Relaxed point defects in Zr6As2O (C2/m)

Each is one defect in a periodic cell, named by the atoms that it adds and removes. Nearby atoms may have rearranged, and its site needn't be the most stable one. Unless it was free, the lattice is the bulk crystal's, which may come from another functional.

One interstitial N atom (As16NO8Zr48), relaxed in PBEsol with the lattice free:
73
Lattice="0.2989 -7.1216 -8.4773 -0.2988 -7.1216 8.4773 -11.0245 28.4862 8.4652" pbc="T T T"
Zr -3.735 3.568 -4.7
Zr -1.345 -5.327 -3.766
Zr -1.344 -1.67 -3.758
As -2.555 -3.537 -2.136
As -2.648 0.001 -2.088
Zr -4.692 5.336 -2.139
Zr -1.447 -8.917 -0.388
Zr -1.447 -5.323 -0.388
Zr -1.429 -1.766 -0.386
Zr -1.429 1.769 -0.386
Zr -6.804 10.685 -0.363
O -0.011 -10.681 0.011
O -0.027 -7.12 -0.001
O -0.011 -3.559 0.011
O -5.374 5.329 0.005
O -5.374 8.917 0.005
O -10.721 21.366 0.012
Zr -3.945 0.001 0.385
Zr -3.943 3.561 0.374
Zr -3.956 7.123 0.37
Zr -0.728 -7.12 2.129
As -2.839 -5.34 2.131
As -2.815 -1.783 2.122
As -2.815 1.785 2.122
As -2.839 5.342 2.131
As -8.1 14.244 2.098
As -8.192 17.783 2.147
Zr -0.684 -10.671 2.163
Zr -0.684 -3.57 2.163
Zr -0.682 0.001 2.158
Zr -6.055 5.336 2.15
Zr -6.055 8.91 2.15
Zr -6.026 12.458 2.155
Zr -4.007 0.001 3.776
Zr -4.034 3.556 3.777
Zr -4.075 7.123 3.781
Zr -9.404 15.916 3.769
Zr -9.403 19.573 3.777
N -0.16 -7.12 4.25
Zr -1.643 -5.449 4.72
Zr -1.644 -1.791 4.711
Zr -7.039 7.123 4.713
Zr -7.013 10.678 4.711
Zr -6.971 14.244 4.707
As -2.854 -3.582 6.342
As -2.857 0.001 6.349
Zr -4.991 1.788 6.338
Zr -5.02 5.337 6.334
Zr -5.02 8.909 6.334
Zr -10.362 17.795 6.325
Zr -10.365 21.366 6.33
Zr -10.362 24.937 6.325
As -8.232 8.907 6.366
As -8.207 12.464 6.357
Zr -10.318 14.244 6.359
As -8.207 16.025 6.357
As -8.232 19.582 6.366
Zr -7.102 7.123 8.103
Zr -7.103 10.682 8.115
Zr -7.09 14.244 8.119
O -5.673 5.351 8.483
O -5.673 8.895 8.483
Zr -4.242 3.564 8.851
Zr -9.6 12.447 8.876
Zr -9.6 16.042 8.876
Zr -9.617 19.599 8.874
Zr -9.617 23.134 8.874
Zr -6.325 8.909 10.632
As -8.489 14.244 10.617
As -8.491 17.827 10.624
Zr -9.703 19.694 12.246
Zr -9.702 16.037 12.254
Zr -7.312 10.689 13.188
